Relaxed surfaces of V4O7 (P-1)

Miller indices refer to the conventional cell with roughly a = 5.5 Å, b = 6.8 Å, c = 7.0 Å, alpha = 64.0°, beta = 70.7°, gamma = 75.5°. A slab's termination, or an adsorbate's site, needn't be the most stable one. Unless it was free, the lattice is the bulk crystal's, which may come from another functional.

A (011) slab with OH added as an adsorbate (1 H, 29 O and 16 V atoms, net moment 23 μB), relaxed in r2SCAN+U with the first 13 atoms held:
46
Lattice="5.5529 0 0 -0.6039 7.2281 0 0 0 24.8602" pbc="T T F"
O 5.437 1.142 6.028
O 2.778 1.862 6.202
V 1.008 2.333 6.531
O 1.922 4.109 6.592
O 4.964 3.657 6.78
V 3.925 0.326 6.929
V 0.574 5.33 7.237
V 3.427 3.207 7.428
O 1.624 6.827 7.522
O 4.391 6.161 7.623
O 1.337 2.265 8.365
O 3.859 1.55 8.486
O 0.429 4.854 9.08
O 3.197 4.227 9.104
V 1.984 0.652 9.211
V 4.325 5.654 9.525
O 0.286 0.15 9.834
V 1.549 3.537 9.916
O 2.727 6.784 10.117
V 4.444 1.356 10.366
O -0.148 2.756 10.726
O 2.593 2.02 10.77
O 4.404 5.431 11.532
O 1.575 4.689 11.561
V 2.522 6.084 11.951
O 4.292 0.628 12.213
V -0.182 3.922 12.367
O 1.71 0.019 12.514
V 2.641 1.746 12.77
O 0.975 2.643 13.196
O 3.775 3.252 13.189
V 4.984 6.759 13.189
O 3.098 5.932 13.845
O -0.03 5.189 13.931
O 5.404 0.63 14.702
O 2.568 1.311 14.821
V 3.629 4.271 14.834
V 0.953 2.178 14.956
O 2.063 3.833 15.481
V 3.095 7.091 15.45
O 5.14 3.209 15.583
O 4.234 5.576 16.128
V 0.501 4.992 16.166
O 1.547 6.344 16.223
O 0.558 4.405 17.875
H -0.072 4.831 18.469

A (011) slab with OH added as an adsorbate (1 H, 29 O and 16 V atoms, net moment 23 μB), relaxed in r2SCAN+U with the first 13 atoms held:
46
Lattice="5.5529 0 0 -0.6039 7.2281 0 0 0 24.8602" pbc="T T F"
O 5.437 1.142 6.028
O 2.778 1.862 6.202
V 1.008 2.333 6.531
O 1.922 4.109 6.592
O 4.964 3.657 6.78
V 3.925 0.326 6.929
V 0.574 5.33 7.237
V 3.427 3.207 7.428
O 1.624 6.827 7.522
O 4.391 6.161 7.623
O 1.337 2.265 8.365
O 3.859 1.55 8.486
O 0.429 4.854 9.08
O 3.208 4.228 9.094
V 1.987 0.65 9.212
V 4.322 5.655 9.521
O 0.277 0.139 9.832
V 1.545 3.533 9.911
O 2.726 6.781 10.12
V 4.445 1.363 10.371
O -0.156 2.762 10.738
O 2.596 2.027 10.773
O 1.577 4.687 11.549
O 4.395 5.433 11.539
V 2.525 6.076 11.949
O 4.288 0.629 12.217
V -0.178 3.925 12.373
O 1.706 0.023 12.506
V 2.641 1.755 12.772
O 0.959 2.646 13.202
O 3.765 3.262 13.207
V -0.561 6.758 13.184
O 3.09 5.927 13.844
O -0.016 5.205 13.925
O 5.387 0.631 14.692
O 2.561 1.303 14.817
V 3.606 4.271 14.838
V 0.947 2.167 14.952
O 2.069 3.818 15.506
V 3.085 7.084 15.455
O 5.145 3.233 15.571
O 4.215 5.592 16.128
V 0.476 4.995 16.178
O 1.518 6.345 16.222
O 0.524 4.405 17.887
H -0.176 4.763 18.444

A (011) slab with O added as an adsorbate (29 O and 16 V atoms, net moment 22 μB), relaxed in r2SCAN+U with the first 13 atoms held:
45
Lattice="5.5529 0 0 -0.6039 7.2281 0 0 0 24.8602" pbc="T T F"
O 5.437 1.142 6.028
O 2.778 1.862 6.202
V 1.008 2.333 6.531
O 1.922 4.109 6.592
O 4.964 3.657 6.78
V 3.925 0.326 6.929
V 0.574 5.33 7.237
V 3.427 3.207 7.428
O 1.624 6.827 7.522
O 4.391 6.161 7.623
O 1.337 2.265 8.365
O 3.859 1.55 8.486
O 0.429 4.854 9.08
O 3.205 4.229 9.089
V 1.986 0.651 9.212
V 4.32 5.654 9.522
O 0.28 0.136 9.833
V 1.549 3.537 9.912
O 2.727 6.786 10.122
V 4.447 1.36 10.371
O -0.148 2.759 10.735
O 2.607 2.041 10.781
O 1.582 4.696 11.542
O 4.374 5.415 11.523
V 2.529 6.083 11.953
O 4.298 0.626 12.217
V -0.171 3.93 12.362
O 1.719 0.053 12.504
V 2.652 1.765 12.775
O 0.968 2.665 13.21
O 3.787 3.258 13.243
V -0.551 6.768 13.207
O 0.007 5.223 13.832
O 3.107 5.924 13.873
O 5.395 0.647 14.727
O 2.563 1.295 14.83
V 0.969 2.156 14.95
V 3.645 4.272 14.871
O 2.103 3.826 15.53
V 3.068 7.066 15.473
O 5.201 3.279 15.629
O 4.316 5.579 16.131
O 1.586 6.305 16.277
V 0.505 4.929 16.399
O 0.604 4.505 17.905

A (011) slab with O added as an adsorbate (29 O and 16 V atoms, net moment 22 μB), relaxed in r2SCAN+U with the first 13 atoms held:
45
Lattice="5.5529 0 0 -0.6039 7.2281 0 0 0 24.8602" pbc="T T F"
O 5.437 1.142 6.028
O 2.778 1.862 6.202
V 1.008 2.333 6.531
O 1.922 4.109 6.592
O 4.964 3.657 6.78
V 3.925 0.326 6.929
V 0.574 5.33 7.237
V 3.427 3.207 7.428
O 1.624 6.827 7.522
O 4.391 6.161 7.623
O 1.337 2.265 8.365
O 3.859 1.55 8.486
O 0.429 4.854 9.08
O 3.205 4.227 9.09
V 1.99 0.65 9.211
V 4.322 5.652 9.521
O 0.277 0.14 9.838
V 1.546 3.54 9.913
O 2.724 6.773 10.115
V 4.457 1.379 10.374
O 2.605 2.034 10.766
O -0.139 2.776 10.766
O 4.369 5.396 11.515
O 1.569 4.675 11.557
V 2.536 6.064 11.937
O 4.282 0.643 12.184
V -0.17 3.938 12.438
O 1.761 0.05 12.504
V 2.647 1.739 12.749
O 0.967 2.641 13.221
O 3.82 3.23 13.174
V -0.564 6.785 13.157
O 0.049 5.103 13.792
O 3.158 5.91 13.856
O 5.445 0.648 14.788
O 2.616 1.294 14.789
V 3.736 4.242 14.887
V 1.004 2.12 14.954
V 3.126 7.048 15.405
O 2.178 3.808 15.522
O 5.259 3.258 15.663
O 4.388 5.548 16.083
O 1.685 6.304 16.224
V 0.602 4.909 16.389
O 0.69 4.542 17.909

A (011) slab with O2H added as an adsorbate (1 H, 30 O and 16 V atoms, net moment 23 μB), relaxed in r2SCAN+U with the first 13 atoms held:
47
Lattice="5.5529 0 0 -0.6039 7.2281 0 0 0 24.8602" pbc="T T F"
O 5.437 1.142 6.028
O 2.778 1.862 6.202
V 1.008 2.333 6.531
O 1.922 4.109 6.592
O 4.964 3.657 6.78
V 3.925 0.326 6.929
V 0.574 5.33 7.237
V 3.427 3.207 7.428
O 1.624 6.827 7.522
O 4.391 6.161 7.623
O 1.337 2.265 8.365
O 3.859 1.55 8.486
O 0.429 4.854 9.08
O 3.193 4.226 9.103
V 1.982 0.651 9.209
V 4.327 5.655 9.522
O 0.281 0.153 9.846
V 1.551 3.541 9.915
O 2.724 6.778 10.114
V 4.443 1.368 10.375
O -0.151 2.775 10.73
O 2.58 2.024 10.77
O 4.4 5.421 11.534
O 1.575 4.686 11.583
V 2.534 6.083 11.938
O 4.266 0.66 12.205
V -0.158 3.93 12.382
O 1.744 0.008 12.541
V 2.625 1.741 12.762
V 4.978 6.761 13.134
O 0.94 2.606 13.203
O 3.762 3.239 13.2
O 3.139 5.94 13.85
O -0.018 5.108 14.027
O 5.379 0.66 14.783
V 3.64 4.258 14.783
O 2.551 1.314 14.853
V 0.918 2.15 14.956
O 2.065 3.867 15.379
V 3.108 7.145 15.428
O 5.121 3.221 15.652
V 0.421 5.04 16.026
O 1.499 6.314 16.145
O 4.272 5.605 16.17
O 0.704 4.327 17.694
O 1.842 4.798 18.396
H 2.122 3.986 18.842

A (011) slab with O2H added as an adsorbate (1 H, 30 O and 16 V atoms, net moment 23 μB), relaxed in r2SCAN+U with the first 13 atoms held:
47
Lattice="5.5529 0 0 -0.6039 7.2281 0 0 0 24.8602" pbc="T T F"
O 5.437 1.142 6.028
O 2.778 1.862 6.202
V 1.008 2.333 6.531
O 1.922 4.109 6.592
O 4.964 3.657 6.78
V 3.925 0.326 6.929
V 0.574 5.33 7.237
V 3.427 3.207 7.428
O 1.624 6.827 7.522
O 4.391 6.161 7.623
O 1.337 2.265 8.365
O 3.859 1.55 8.486
O 0.429 4.854 9.08
O 3.192 4.226 9.104
V 1.982 0.651 9.208
V 4.328 5.656 9.523
O 0.281 0.155 9.846
V 1.55 3.541 9.915
O 2.724 6.777 10.113
V 4.443 1.369 10.378
O -0.155 2.78 10.732
O 2.577 2.021 10.766
O 4.401 5.423 11.537
O 1.57 4.685 11.585
V 2.534 6.08 11.933
O 4.266 0.657 12.209
V -0.161 3.931 12.387
O 1.739 0.004 12.537
V 2.618 1.74 12.757
V 4.981 6.754 13.145
O 0.928 2.603 13.197
O 3.751 3.245 13.187
O 3.135 5.93 13.841
O -0.008 5.121 14.061
O 5.377 0.645 14.79
O 2.546 1.322 14.833
V 3.607 4.243 14.781
V 0.901 2.147 14.951
O 2.04 3.853 15.39
V 3.08 7.143 15.402
O 5.099 3.209 15.606
V 0.392 5.063 16.052
O 1.508 6.325 16.125
O 4.217 5.581 16.178
O 0.751 4.175 17.64
O 0.298 5.359 18.303
H 4.906 5.161 18.436

A (011) slab with O2H added as an adsorbate (1 H, 30 O and 16 V atoms, net moment 23 μB), relaxed in r2SCAN+U with the first 13 atoms held:
47
Lattice="5.5529 0 0 -0.6039 7.2281 0 0 0 24.8602" pbc="T T F"
O 5.437 1.142 6.028
O 2.778 1.862 6.202
V 1.008 2.333 6.531
O 1.922 4.109 6.592
O 4.964 3.657 6.78
V 3.925 0.326 6.929
V 0.574 5.33 7.237
V 3.427 3.207 7.428
O 1.624 6.827 7.522
O 4.391 6.161 7.623
O 1.337 2.265 8.365
O 3.859 1.55 8.486
O 0.429 4.854 9.08
O 3.206 4.227 9.092
V 1.983 0.65 9.212
V 4.323 5.654 9.521
O 0.276 0.142 9.84
V 1.548 3.539 9.913
O 2.723 6.772 10.113
V 4.444 1.376 10.378
O -0.156 2.779 10.736
O 2.585 2.027 10.768
O 4.392 5.417 11.534
O 1.578 4.68 11.571
V 2.534 6.076 11.939
O 4.265 0.659 12.2
V -0.157 3.933 12.389
O 1.741 0.008 12.529
V 2.627 1.744 12.766
V 4.981 6.76 13.136
O 0.933 2.605 13.196
O 3.759 3.24 13.209
O 3.132 5.942 13.845
O -0.021 5.112 14.022
O 5.366 0.666 14.779
O 2.55 1.313 14.845
V 3.638 4.256 14.786
V 0.921 2.15 14.951
O 2.062 3.871 15.391
V 3.109 7.142 15.428
O 5.125 3.232 15.651
V 0.414 5.041 16.045
O 1.487 6.32 16.143
O 4.269 5.616 16.17
O 0.693 4.353 17.718
O 1.83 4.837 18.416
H 2.076 4.046 18.916

A (011) slab with OH added as an adsorbate (1 H, 29 O and 16 V atoms, net moment 23 μB), relaxed in r2SCAN+U with the first 13 atoms held:
46
Lattice="5.5529 0 0 -0.6039 7.2281 0 0 0 24.8602" pbc="T T F"
O 5.437 1.142 6.028
O 2.778 1.862 6.202
V 1.008 2.333 6.531
O 1.922 4.109 6.592
O 4.964 3.657 6.78
V 3.925 0.326 6.929
V 0.574 5.33 7.237
V 3.427 3.207 7.428
O 1.624 6.827 7.522
O 4.391 6.161 7.623
O 1.337 2.265 8.365
O 3.859 1.55 8.486
O 0.429 4.854 9.08
O 3.209 4.229 9.094
V 1.985 0.648 9.215
V 4.324 5.657 9.522
O 0.273 0.143 9.837
V 1.55 3.534 9.91
O 2.726 6.777 10.125
V 4.44 1.379 10.364
O -0.151 2.772 10.739
O 2.595 2.034 10.779
O 4.404 5.423 11.535
O 1.589 4.676 11.561
V 2.539 6.063 11.957
O 4.273 0.66 12.195
V -0.152 3.92 12.38
O 1.729 0.018 12.506
V 2.656 1.739 12.799
V 4.968 6.808 13.119
O 0.977 2.641 13.223
O 3.788 3.258 13.233
O 0.079 5.191 13.949
O 3.158 5.944 13.859
O 5.419 0.625 14.669
O 2.62 1.254 14.802
V 3.59 4.271 14.838
V 0.954 2.134 14.966
O 2.067 3.804 15.492
V 3.778 0.015 15.628
O 5.134 3.29 15.675
V 0.459 5.117 15.772
O 4.281 5.574 16.136
O 1.611 6.298 16.197
H 4.329 1.94 16.868
O 4.223 0.986 17.039

A (011) slab with O added as an adsorbate (29 O and 16 V atoms, net moment 22 μB), relaxed in r2SCAN+U with the first 13 atoms held:
45
Lattice="5.5529 0 0 -0.6039 7.2281 0 0 0 24.8602" pbc="T T F"
O 5.437 1.142 6.028
O 2.778 1.862 6.202
V 1.008 2.333 6.531
O 1.922 4.109 6.592
O 4.964 3.657 6.78
V 3.925 0.326 6.929
V 0.574 5.33 7.237
V 3.427 3.207 7.428
O 1.624 6.827 7.522
O 4.391 6.161 7.623
O 1.337 2.265 8.365
O 3.859 1.55 8.486
O 0.429 4.854 9.08
O 3.212 4.229 9.096
V 1.987 0.647 9.217
V 4.322 5.658 9.521
O 0.275 0.142 9.833
V 1.545 3.526 9.907
O 2.731 6.784 10.13
V 4.436 1.37 10.363
O -0.159 2.765 10.739
O 2.592 2.021 10.78
O 1.595 4.666 11.545
O 4.417 5.439 11.539
V 2.548 6.041 11.971
O 4.272 0.655 12.215
V -0.153 3.918 12.374
O 1.088 7.224 12.525
V 2.657 1.751 12.806
V 4.97 6.833 13.136
O 0.974 2.64 13.213
O 3.793 3.254 13.215
O 3.166 5.913 13.788
O 0.082 5.224 13.926
O 5.376 0.658 14.673
O 2.544 1.291 14.846
V 3.607 4.289 14.826
V 0.96 2.135 14.965
O 2.082 3.827 15.457
O 5.191 3.306 15.617
V 3.835 0.058 15.818
V 0.495 5.117 15.771
O 4.269 5.577 16.099
O 1.572 6.311 16.229
O 4.155 0.854 17.135

A (011) slab (28 O and 16 V atoms, net moment 24 μB), relaxed in r2SCAN+U with the first 13 atoms held:
44
Lattice="5.5529 0 0 -0.6039 7.2281 0 0 0 24.8602" pbc="T T F"
O 5.437 1.142 6.028
O 2.778 1.862 6.202
V 1.008 2.333 6.531
O 1.922 4.109 6.592
O 4.964 3.657 6.78
V 3.925 0.326 6.929
V 0.574 5.33 7.237
V 3.427 3.207 7.428
O 1.624 6.827 7.522
O 4.391 6.161 7.623
O 1.337 2.265 8.365
O 3.859 1.55 8.486
O 0.429 4.854 9.08
O 3.205 4.228 9.094
V 1.983 0.648 9.211
V 4.326 5.657 9.519
O 0.271 0.143 9.845
V 1.551 3.537 9.91
O 2.723 6.775 10.119
V 4.438 1.378 10.377
O -0.151 2.777 10.743
O 2.591 2.038 10.777
O 4.394 5.417 11.536
O 1.583 4.676 11.567
V 2.534 6.069 11.937
O 4.259 0.668 12.204
V -0.152 3.923 12.385
O 1.752 0.027 12.52
V 2.638 1.756 12.783
V 4.981 6.789 13.102
O 0.94 2.62 13.232
O 3.785 3.245 13.249
O 3.14 5.9 13.863
O 0.08 5.166 13.972
O 5.371 0.651 14.799
O 2.541 1.278 14.863
V 3.602 4.229 14.855
V 0.922 2.115 14.977
V 3.111 7.091 15.447
O 2.064 3.803 15.488
O 5.173 3.267 15.707
V 0.47 5.093 15.79
O 4.264 5.559 16.143
O 1.588 6.268 16.322

A (011) slab with O2H added as an adsorbate (1 H, 30 O and 16 V atoms, net moment 23 μB), relaxed in r2SCAN+U with the first 13 atoms held:
47
Lattice="5.5529 0 0 -0.6039 7.2281 0 0 0 24.8602" pbc="T T F"
O 5.437 1.142 6.028
O 2.778 1.862 6.202
V 1.008 2.333 6.531
O 1.922 4.109 6.592
O 4.964 3.657 6.78
V 3.925 0.326 6.929
V 0.574 5.33 7.237
V 3.427 3.207 7.428
O 1.624 6.827 7.522
O 4.391 6.161 7.623
O 1.337 2.265 8.365
O 3.859 1.55 8.486
O 0.429 4.854 9.08
O 3.192 4.231 9.1
V 1.988 0.65 9.213
V 4.328 5.667 9.522
O 0.278 0.163 9.841
V 1.554 3.54 9.913
O 2.726 6.781 10.121
V 4.435 1.379 10.366
O 2.586 2.053 10.759
O -0.145 2.765 10.758
O 1.593 4.674 11.575
O 4.431 5.461 11.579
V 2.559 6.05 11.964
O 4.249 0.658 12.2
V -0.086 3.864 12.445
O 1.684 0.051 12.462
V 2.684 1.8 12.795
V -0.509 6.793 13.017
O 3.818 3.285 13.224
O 1.034 2.618 13.277
O 3.114 5.905 13.824
O 0.136 5.245 13.912
O 5.359 0.584 14.613
O 2.645 1.22 14.808
V 3.519 4.262 14.875
V 0.825 2.078 15.149
V 3.775 0.028 15.524
O 5.054 3.378 15.639
O 2.008 3.774 15.556
V 0.459 5.104 15.749
O 4.219 5.603 16.047
O 1.534 6.307 16.286
O 4.406 0.789 17.086
O 0.241 1.236 17.102
H 0.713 0.401 17.285

A (011) slab with O2H added as an adsorbate (1 H, 30 O and 16 V atoms, net moment 23 μB), relaxed in r2SCAN+U with the first 13 atoms held:
47
Lattice="5.5529 0 0 -0.6039 7.2281 0 0 0 24.8602" pbc="T T F"
O 5.437 1.142 6.028
O 2.778 1.862 6.202
V 1.008 2.333 6.531
O 1.922 4.109 6.592
O 4.964 3.657 6.78
V 3.925 0.326 6.929
V 0.574 5.33 7.237
V 3.427 3.207 7.428
O 1.624 6.827 7.522
O 4.391 6.161 7.623
O 1.337 2.265 8.365
O 3.859 1.55 8.486
O 0.429 4.854 9.08
O 3.2 4.227 9.104
V 1.982 0.648 9.215
V 4.326 5.656 9.524
O 0.281 0.155 9.833
V 1.551 3.534 9.913
O 2.731 6.784 10.117
V 4.433 1.368 10.361
O -0.14 2.759 10.743
O 2.594 2.032 10.78
O 4.428 5.44 11.539
O 1.603 4.672 11.556
V 2.548 6.057 11.963
O 4.267 0.651 12.194
V -0.128 3.896 12.393
O 1.713 0.028 12.483
V 2.644 1.767 12.805
V -0.557 6.819 13.071
O 3.793 3.255 13.222
O 0.993 2.665 13.263
O 3.159 5.926 13.827
O 0.129 5.255 13.888
O 5.396 0.641 14.594
O 2.563 1.241 14.84
V 3.611 4.266 14.848
V 0.976 2.058 15.044
O 2.1 3.764 15.509
O 5.169 3.361 15.6
V 3.281 7.188 15.639
V 0.547 5.103 15.724
O 4.305 5.583 16.081
O 1.621 6.261 16.277
O 0.346 1.283 17.039
O 4.441 0.959 17.064
H 0.341 1.973 17.715

A (011) slab with O2H added as an adsorbate (1 H, 30 O and 16 V atoms, net moment 23 μB), relaxed in r2SCAN+U with the first 13 atoms held:
47
Lattice="5.5529 0 0 -0.6039 7.2281 0 0 0 24.8602" pbc="T T F"
O 5.437 1.142 6.028
O 2.778 1.862 6.202
V 1.008 2.333 6.531
O 1.922 4.109 6.592
O 4.964 3.657 6.78
V 3.925 0.326 6.929
V 0.574 5.33 7.237
V 3.427 3.207 7.428
O 1.624 6.827 7.522
O 4.391 6.161 7.623
O 1.337 2.265 8.365
O 3.859 1.55 8.486
O 0.429 4.854 9.08
O 3.195 4.227 9.102
V 1.983 0.65 9.212
V 4.326 5.655 9.526
O 0.283 0.152 9.84
V 1.555 3.541 9.917
O 2.727 6.783 10.123
V 4.441 1.365 10.361
O -0.144 2.769 10.726
O 2.59 2.032 10.775
O 4.415 5.427 11.536
O 1.599 4.688 11.574
V 2.543 6.086 11.966
O 4.273 0.671 12.195
V -0.146 3.916 12.363
O 1.744 0.017 12.534
V 2.665 1.749 12.78
V 4.971 6.8 13.106
O 0.981 2.627 13.211
O 3.793 3.266 13.221
O 3.165 5.975 13.895
O 0.039 5.146 13.965
O 5.365 0.682 14.705
O 2.594 1.307 14.836
V 3.624 4.309 14.82
V 1.018 2.114 14.952
O 2.092 3.803 15.446
O 5.192 3.252 15.748
V 3.285 7.221 15.707
V 0.512 5.06 15.764
O 4.306 5.591 16.148
O 1.592 6.262 16.124
H 4.619 2.096 16.842
O 4.718 1.163 17.201
O 3.405 0.639 17.377

A (011) slab with O2H added as an adsorbate (1 H, 30 O and 16 V atoms, net moment 23 μB), relaxed in r2SCAN+U with the first 13 atoms held:
47
Lattice="5.5529 0 0 -0.6039 7.2281 0 0 0 24.8602" pbc="T T F"
O 5.437 1.142 6.028
O 2.778 1.862 6.202
V 1.008 2.333 6.531
O 1.922 4.109 6.592
O 4.964 3.657 6.78
V 3.925 0.326 6.929
V 0.574 5.33 7.237
V 3.427 3.207 7.428
O 1.624 6.827 7.522
O 4.391 6.161 7.623
O 1.337 2.265 8.365
O 3.859 1.55 8.486
O 0.429 4.854 9.08
O 3.195 4.226 9.099
V 1.984 0.647 9.212
V 4.325 5.647 9.525
O 0.281 0.156 9.839
V 1.544 3.541 9.914
O 2.732 6.775 10.106
V 4.446 1.377 10.368
O 2.595 2.047 10.773
O -0.126 2.766 10.761
O 4.43 5.378 11.521
O 1.587 4.679 11.568
V 2.537 6.071 11.942
O 4.26 0.662 12.167
O 1.751 0.064 12.457
V -0.109 3.874 12.465
V 2.656 1.759 12.77
V -0.566 6.776 13.037
O 1.011 2.679 13.242
O 3.822 3.28 13.239
O 3.131 5.937 13.823
O 0.14 5.218 13.907
O 5.36 0.654 14.622
O 2.623 1.261 14.76
V 3.519 4.291 14.874
V 0.815 2.106 15.144
V 3.785 0.074 15.502
O 2.014 3.794 15.549
O 5.054 3.403 15.658
V 0.457 5.129 15.744
O 4.224 5.639 16.037
O 1.529 6.349 16.261
O 4.438 0.829 17.06
O 0.284 1.265 17.072
H 0.76 0.419 17.191

A (011) slab with O2H added as an adsorbate (1 H, 30 O and 16 V atoms, net moment 23 μB), relaxed in r2SCAN+U with the first 13 atoms held:
47
Lattice="5.5529 0 0 -0.6039 7.2281 0 0 0 24.8602" pbc="T T F"
O 5.437 1.142 6.028
O 2.778 1.862 6.202
V 1.008 2.333 6.531
O 1.922 4.109 6.592
O 4.964 3.657 6.78
V 3.925 0.326 6.929
V 0.574 5.33 7.237
V 3.427 3.207 7.428
O 1.624 6.827 7.522
O 4.391 6.161 7.623
O 1.337 2.265 8.365
O 3.859 1.55 8.486
O 0.429 4.854 9.08
O 3.201 4.228 9.104
V 1.983 0.648 9.215
V 4.326 5.657 9.525
O 0.282 0.154 9.834
V 1.551 3.533 9.913
O 2.732 6.786 10.117
V 4.433 1.368 10.36
O -0.141 2.759 10.741
O 2.593 2.032 10.782
O 4.43 5.441 11.541
O 1.604 4.675 11.553
V 2.549 6.057 11.966
O 4.265 0.65 12.195
V -0.122 3.897 12.39
O 1.713 0.026 12.491
V 2.647 1.766 12.808
V -0.557 6.818 13.074
O 3.799 3.254 13.212
O 1.004 2.669 13.254
O 3.155 5.922 13.824
O 0.127 5.253 13.898
O 5.391 0.652 14.581
V 3.611 4.27 14.834
O 2.578 1.246 14.866
V 0.973 2.07 15.044
O 2.096 3.789 15.49
O 5.171 3.351 15.596
V 0.539 5.086 15.736
V 3.287 7.22 15.665
O 4.294 5.579 16.068
O 1.562 6.289 16.333
O 0.454 1.275 17.013
H 0.914 0.416 17.12
O 4.583 0.878 17.109

A (011) slab with O2H added as an adsorbate (1 H, 30 O and 16 V atoms, net moment 23 μB), relaxed in r2SCAN+U with the first 13 atoms held:
47
Lattice="5.5529 0 0 -0.6039 7.2281 0 0 0 24.8602" pbc="T T F"
O 5.437 1.142 6.028
O 2.778 1.862 6.202
V 1.008 2.333 6.531
O 1.922 4.109 6.592
O 4.964 3.657 6.78
V 3.925 0.326 6.929
V 0.574 5.33 7.237
V 3.427 3.207 7.428
O 1.624 6.827 7.522
O 4.391 6.161 7.623
O 1.337 2.265 8.365
O 3.859 1.55 8.486
O 0.429 4.854 9.08
O 3.213 4.23 9.096
V 1.989 0.648 9.216
V 4.323 5.662 9.515
O 0.276 0.139 9.838
V 1.542 3.526 9.908
O 2.729 6.77 10.121
V 4.434 1.379 10.366
O 2.6 2.05 10.759
O -0.143 2.753 10.763
O 1.598 4.663 11.56
O 4.427 5.443 11.579
V 2.563 6.035 11.963
O 4.241 0.642 12.2
V -0.094 3.853 12.442
O 1.683 0.033 12.458
V 2.677 1.786 12.801
V -0.511 6.785 13.015
O 3.823 3.273 13.231
O 1.041 2.605 13.273
O 3.108 5.899 13.825
O 0.14 5.24 13.911
O 5.365 0.576 14.61
O 2.65 1.204 14.801
V 3.523 4.257 14.873
V 0.829 2.07 15.152
V 3.785 0.027 15.529
O 2.014 3.755 15.557
O 5.056 3.374 15.651
V 0.463 5.092 15.744
O 4.214 5.605 16.035
O 1.524 6.299 16.304
O 4.443 0.788 17.083
O 0.29 1.213 17.081
H 0.764 0.368 17.209

A (011) slab with O2H added as an adsorbate (1 H, 30 O and 16 V atoms, net moment 23 μB), relaxed in r2SCAN+U with the first 13 atoms held:
47
Lattice="5.5529 0 0 -0.6039 7.2281 0 0 0 24.8602" pbc="T T F"
O 5.437 1.142 6.028
O 2.778 1.862 6.202
V 1.008 2.333 6.531
O 1.922 4.109 6.592
O 4.964 3.657 6.78
V 3.925 0.326 6.929
V 0.574 5.33 7.237
V 3.427 3.207 7.428
O 1.624 6.827 7.522
O 4.391 6.161 7.623
O 1.337 2.265 8.365
O 3.859 1.55 8.486
O 0.429 4.854 9.08
O 3.206 4.229 9.089
V 1.986 0.643 9.211
V 4.322 5.653 9.526
O 0.279 0.136 9.844
V 1.547 3.544 9.907
O 2.733 6.781 10.115
V 4.442 1.377 10.369
O 2.607 2.06 10.792
O -0.127 2.757 10.754
O 4.391 5.389 11.524
O 1.581 4.678 11.561
V 2.551 6.059 11.955
O 4.257 0.669 12.179
V -0.084 3.876 12.419
O 1.77 0.104 12.482
V 2.665 1.784 12.786
V -0.555 6.786 13.052
O 3.789 3.209 13.225
O 1.049 2.612 13.278
O 3.141 5.929 13.815
O 0.138 5.206 13.899
O 5.382 0.638 14.659
O 2.657 1.236 14.764
V 3.573 4.289 14.858
V 0.856 2.085 15.173
V 3.817 0.064 15.54
O 2.059 3.798 15.522
O 5.09 3.407 15.673
V 0.497 5.114 15.733
O 4.237 5.641 16.026
O 1.537 6.328 16.306
O 4.451 0.827 17.094
O 0.3 1.253 17.12
H 0.765 0.403 17.251

A (011) slab (28 O and 16 V atoms, net moment 24 μB), relaxed in r2SCAN+U with the first 13 atoms held:
44
Lattice="5.5529 0 0 -0.6039 7.2281 0 0 0 24.8602" pbc="T T F"
O 5.437 1.142 6.028
O 2.778 1.862 6.202
V 1.008 2.333 6.531
O 1.922 4.109 6.592
O 4.964 3.657 6.78
V 3.925 0.326 6.929
V 0.574 5.33 7.237
V 3.427 3.207 7.428
O 1.624 6.827 7.522
O 4.391 6.161 7.623
O 1.337 2.265 8.365
O 3.859 1.55 8.486
O 0.429 4.854 9.08
O 3.202 4.227 9.098
V 1.988 0.65 9.21
V 4.326 5.665 9.518
O 0.274 0.147 9.837
V 1.544 3.533 9.909
O 2.729 6.778 10.123
V 4.436 1.374 10.371
O 2.587 2.039 10.764
O -0.16 2.771 10.755
O 1.592 4.671 11.565
O 4.42 5.46 11.583
V 2.557 6.045 11.949
O 4.255 0.647 12.22
V -0.122 3.884 12.422
O 1.673 0.019 12.473
V 2.675 1.797 12.786
V -0.518 6.803 13.067
O 0.987 2.624 13.23
O 3.795 3.262 13.247
O 3.088 5.858 13.831
O 0.093 5.22 13.947
O 5.338 0.562 14.694
O 2.57 1.28 14.741
V 3.496 4.202 14.9
V 0.837 2.097 15.04
V 3.025 7.095 15.381
O 1.959 3.759 15.568
O 5.024 3.309 15.705
V 0.384 5.095 15.785
O 4.173 5.565 16.108
O 1.507 6.281 16.288
